Relaxed structures from a DFT study of these cases:
- Zn in place of one Si atom in the top plane of the Si-terminated TaSi2(10-12) surface
- Zn in place of one Si atom 0.4 Å below the Si-terminated TaSi2(10-12) surface
- Zn in place of one Si atom 1.9 Å below the Si-terminated TaSi2(10-12) surface
- Zn in place of one Si atom 4.2 Å below the Si-terminated TaSi2(10-12) surface

They can include metastable forms, forms that only their symmetry keeps from distorting, and reference structures, such as a clean host or a free molecule. Many lattices were held, and may come from another functional. Learned potentials proposed many of the starting structures, and made any amorphous part.

A slab (51 Si, 24 Ta and 1 Zn atoms), relaxed in rev-vdW-DF2 with the first 24 atoms held:
76
Lattice="9.6002 0 0 0 10.607 0 0 0 23.9" pbc="T T F"
Si 1.147 6.573 5.538
Si 5.947 6.573 5.538
Si 3.547 10.157 5.5
Si 8.347 10.157 5.5
Si 2.4 2.47 5.988
Si 7.2 2.47 5.988
Si 3.654 5.536 6.361
Si 8.454 5.536 6.361
Ta 1.2 9.047 6.38
Ta 6 9.047 6.38
Ta 0 1.433 6.81
Ta 4.8 1.433 6.81
Ta 1.2 4.425 7.24
Ta 6 4.425 7.24
Si 3.654 7.937 7.259
Si 8.454 7.937 7.259
Si 2.4 0.395 7.632
Si 7.2 0.395 7.632
Si 3.547 3.315 8.12
Si 8.347 3.315 8.12
Si 1.147 6.899 8.082
Si 5.947 6.899 8.082
Si 0 9.819 8.569
Si 4.8 9.819 8.569
Si 1.249 2.263 8.931
Si 6.051 2.264 8.93
Ta 3.583 5.787 8.979
Ta 8.386 5.786 8.972
Ta 2.388 8.768 9.407
Ta 7.189 8.767 9.41
Ta 3.598 1.163 9.822
Ta 8.399 1.164 9.829
Si 1.237 4.668 9.829
Si 6.04 4.668 9.827
Si 4.789 7.744 10.218
Si 9.59 7.746 10.219
Si 1.135 0.051 10.717
Si 5.938 0.053 10.715
Si 3.545 3.651 10.707
Si 8.351 3.654 10.692
Si 2.381 6.56 11.17
Si 7.188 6.569 11.156
Ta 1.205 2.536 11.546
Ta 6.003 2.539 11.545
Si 3.645 9.639 11.544
Si 8.448 9.646 11.547
Ta 0.004 5.551 11.996
Ta 4.798 5.566 11.982
Si 3.668 1.437 12.416
Si 8.471 1.452 12.434
Ta 1.179 8.513 12.41
Ta 5.979 8.519 12.402
Si 2.374 4.492 12.841
Si 7.18 4.507 12.777
Si 1.151 0.354 13.336
Si 5.958 0.362 13.345
Si 3.531 7.429 13.28
Si 8.333 7.429 13.269
Si 4.809 3.276 13.804
Si 9.594 3.295 13.804
Ta 3.564 9.896 14.114
Ta 8.354 9.893 14.121
Si 1.182 6.412 14.344
Si 6.008 6.444 14.31
Ta 2.417 2.247 14.487
Ta 7.201 2.304 14.489
Ta 3.664 5.281 14.913
Ta 8.351 5.281 14.891
Si 1.193 8.909 15.039
Si 5.985 8.925 15.042
Si 0.074 1.29 15.348
Si 4.871 1.283 15.354
Si 5.994 4.347 15.719
Si 3.879 7.705 15.686
Si 8.632 7.706 15.673
Zn 1.279 4.29 15.9

A slab (51 Si, 24 Ta and 1 Zn atoms), relaxed in rev-vdW-DF2 with the first 24 atoms held:
76
Lattice="9.6002 0 0 0 10.607 0 0 0 23.9" pbc="T T F"
Si 1.147 6.573 5.538
Si 5.947 6.573 5.538
Si 3.547 10.157 5.5
Si 8.347 10.157 5.5
Si 2.4 2.47 5.988
Si 7.2 2.47 5.988
Si 3.654 5.536 6.361
Si 8.454 5.536 6.361
Ta 1.2 9.047 6.38
Ta 6 9.047 6.38
Ta 0 1.433 6.81
Ta 4.8 1.433 6.81
Ta 1.2 4.425 7.24
Ta 6 4.425 7.24
Si 3.654 7.937 7.259
Si 8.454 7.937 7.259
Si 2.4 0.395 7.632
Si 7.2 0.395 7.632
Si 3.547 3.315 8.12
Si 8.347 3.315 8.12
Si 1.147 6.899 8.082
Si 5.947 6.899 8.082
Si 0 9.819 8.569
Si 4.8 9.819 8.569
Si 1.249 2.261 8.934
Si 6.05 2.26 8.931
Ta 3.588 5.788 8.978
Ta 8.387 5.785 8.972
Ta 2.387 8.768 9.41
Ta 7.188 8.772 9.406
Ta 3.594 1.16 9.821
Ta 8.4 1.165 9.843
Si 1.242 4.662 9.829
Si 6.045 4.668 9.825
Si 4.79 7.75 10.214
Si 9.586 7.748 10.213
Si 1.14 0.05 10.735
Si 5.93 0.052 10.72
Si 3.547 3.651 10.691
Si 8.348 3.654 10.695
Si 2.378 6.573 11.152
Si 7.185 6.57 11.152
Si 3.644 9.635 11.548
Si 8.443 9.627 11.548
Ta 1.213 2.537 11.553
Ta 6.013 2.536 11.553
Ta 0.002 5.559 11.981
Ta 4.8 5.57 11.963
Si 3.66 1.428 12.407
Ta 1.173 8.514 12.399
Ta 5.982 8.518 12.407
Si 8.462 1.418 12.461
Si 2.381 4.525 12.783
Si 7.172 4.525 12.784
Si 3.517 7.416 13.271
Si 8.331 7.401 13.276
Si 1.15 0.339 13.43
Si 5.941 0.355 13.355
Si 4.781 3.291 13.781
Si 9.596 3.304 13.761
Ta 3.552 9.883 14.122
Ta 8.317 9.852 14.101
Si 1.179 6.41 14.328
Si 5.969 6.421 14.291
Ta 2.437 2.327 14.449
Ta 7.143 2.336 14.461
Ta 8.387 5.236 14.933
Ta 3.588 5.262 14.914
Si 1.175 8.901 15.034
Si 5.985 8.879 15.048
Si 4.83 1.307 15.338
Zn 9.52 1.323 15.528
Si 1.153 4.244 15.717
Si 5.941 4.358 15.711
Si 3.863 7.691 15.677
Si 8.625 7.687 15.675

A slab (51 Si, 24 Ta and 1 Zn atoms), relaxed in rev-vdW-DF2 with the first 24 atoms held:
76
Lattice="9.6002 0 0 0 10.607 0 0 0 23.9" pbc="T T F"
Si 1.147 6.573 5.538
Si 5.947 6.573 5.538
Si 3.547 10.157 5.5
Si 8.347 10.157 5.5
Si 2.4 2.47 5.988
Si 7.2 2.47 5.988
Si 3.654 5.536 6.361
Si 8.454 5.536 6.361
Ta 1.2 9.047 6.38
Ta 6 9.047 6.38
Ta 0 1.433 6.81
Ta 4.8 1.433 6.81
Ta 1.2 4.425 7.24
Ta 6 4.425 7.24
Si 3.654 7.937 7.259
Si 8.454 7.937 7.259
Si 2.4 0.395 7.632
Si 7.2 0.395 7.632
Si 3.547 3.315 8.12
Si 8.347 3.315 8.12
Si 1.147 6.899 8.082
Si 5.947 6.899 8.082
Si 0 9.819 8.569
Si 4.8 9.819 8.569
Si 1.251 2.261 8.919
Si 6.05 2.265 8.935
Ta 3.593 5.786 8.977
Ta 8.386 5.786 8.977
Ta 2.389 8.766 9.41
Ta 7.186 8.771 9.408
Ta 3.591 1.162 9.827
Ta 8.396 1.161 9.831
Si 1.243 4.666 9.828
Si 6.047 4.668 9.833
Si 4.789 7.746 10.219
Si 9.582 7.748 10.217
Si 1.124 0.037 10.72
Si 5.931 0.053 10.722
Si 8.368 3.648 10.71
Si 3.547 3.655 10.702
Si 2.389 6.565 11.162
Si 7.181 6.568 11.167
Ta 1.231 2.502 11.499
Si 3.643 9.639 11.549
Ta 6.001 2.545 11.551
Si 8.439 9.649 11.558
Ta 0.001 5.604 11.956
Ta 4.802 5.563 11.977
Si 3.659 1.437 12.429
Si 8.459 1.453 12.441
Ta 1.168 8.512 12.41
Ta 5.967 8.513 12.414
Si 2.326 4.483 12.81
Si 7.226 4.494 12.828
Si 1.176 0.372 13.35
Si 3.51 7.405 13.287
Si 8.306 7.405 13.309
Si 5.958 0.352 13.351
Zn 9.582 3.356 13.709
Si 4.795 3.292 13.791
Ta 3.558 9.874 14.121
Ta 8.352 9.879 14.125
Si 1.158 6.425 14.323
Si 5.976 6.431 14.319
Ta 2.43 2.306 14.516
Ta 7.149 2.296 14.509
Ta 3.585 5.253 14.921
Ta 8.368 5.295 15.005
Si 1.187 8.919 15.045
Si 5.987 8.904 15.057
Si 0.04 1.342 15.275
Si 4.831 1.283 15.336
Si 1.147 4.357 15.718
Si 5.947 4.36 15.718
Si 3.869 7.685 15.685
Si 8.643 7.721 15.711

A slab (51 Si, 24 Ta and 1 Zn atoms), relaxed in rev-vdW-DF2 with the first 24 atoms held:
76
Lattice="9.6002 0 0 0 10.607 0 0 0 23.9" pbc="T T F"
Si 1.147 6.573 5.538
Si 5.947 6.573 5.538
Si 3.547 10.157 5.5
Si 8.347 10.157 5.5
Si 2.4 2.47 5.988
Si 7.2 2.47 5.988
Si 3.654 5.536 6.361
Si 8.454 5.536 6.361
Ta 1.2 9.047 6.38
Ta 6 9.047 6.38
Ta 0 1.433 6.81
Ta 4.8 1.433 6.81
Ta 1.2 4.425 7.24
Ta 6 4.425 7.24
Si 3.654 7.937 7.259
Si 8.454 7.937 7.259
Si 2.4 0.395 7.632
Si 7.2 0.395 7.632
Si 3.547 3.315 8.12
Si 8.347 3.315 8.12
Si 1.147 6.899 8.082
Si 5.947 6.899 8.082
Si 0 9.819 8.569
Si 4.8 9.819 8.569
Si 1.252 2.259 8.935
Si 6.047 2.264 8.935
Ta 3.588 5.784 8.971
Ta 8.394 5.788 8.973
Ta 2.389 8.778 9.401
Ta 7.171 8.761 9.35
Ta 3.596 1.16 9.827
Ta 8.394 1.195 9.811
Si 1.24 4.669 9.829
Si 6.055 4.672 9.831
Si 4.79 7.75 10.213
Si 9.577 7.779 10.228
Si 1.1 0.039 10.732
Si 5.985 0.03 10.733
Si 3.554 3.651 10.695
Si 8.355 3.656 10.703
Si 2.381 6.565 11.141
Si 7.189 6.608 11.148
Ta 6.009 2.534 11.547
Si 3.646 9.644 11.542
Ta 1.215 2.537 11.552
Zn 8.393 9.619 11.597
Ta 0.001 5.568 11.983
Ta 4.806 5.564 11.976
Si 3.663 1.433 12.425
Si 8.458 1.407 12.431
Ta 1.219 8.493 12.423
Ta 5.918 8.488 12.444
Si 2.38 4.515 12.786
Si 7.18 4.518 12.784
Si 8.332 7.477 13.25
Si 1.151 0.34 13.349
Si 5.999 0.336 13.345
Si 3.507 7.395 13.288
Si 4.8 3.28 13.791
Si 9.592 3.274 13.784
Ta 3.555 9.868 14.115
Si 1.178 6.43 14.313
Si 5.99 6.427 14.312
Ta 8.359 9.896 14.253
Ta 2.395 2.308 14.482
Ta 7.191 2.318 14.491
Ta 3.599 5.246 14.922
Ta 8.4 5.249 14.916
Si 1.202 8.893 15.062
Si 5.978 8.908 15.086
Si 0.066 1.292 15.345
Si 4.858 1.257 15.312
Si 1.175 4.346 15.699
Si 5.971 4.35 15.706
Si 3.888 7.681 15.688
Si 8.627 7.665 15.677
